Relaxed point defects in ZrCu2Si2 (I4/mmm)

Each is one defect in a periodic cell, named by the atoms that it adds and removes. Nearby atoms may have rearranged, and its site needn't be the most stable one. Unless it was free, the lattice is the bulk crystal's, which may come from another functional.

One interstitial H atom (Cu4HSi4Zr2), relaxed in r2SCAN with the lattice free:
11
Lattice="3.7687 3.7641 -0.0032 -1.8865 1.88 5.1397 7.5453 -7.5276 -10.2768" pbc="T T T"
Cu 7.511 -5.655 -7.762
Si 7.5 -3.72 -6.272
Zr 5.602 -1.9 -5.095
Si 7.496 -0.048 -3.96
Cu 5.612 -0.025 -2.582
Cu 3.731 -1.911 -2.534
Si 5.62 1.789 -1.127
H 1.844 -0.162 -0.856
Zr 3.744 3.744 0.054
Si 1.852 1.863 1.16
Cu 1.846 3.73 2.614
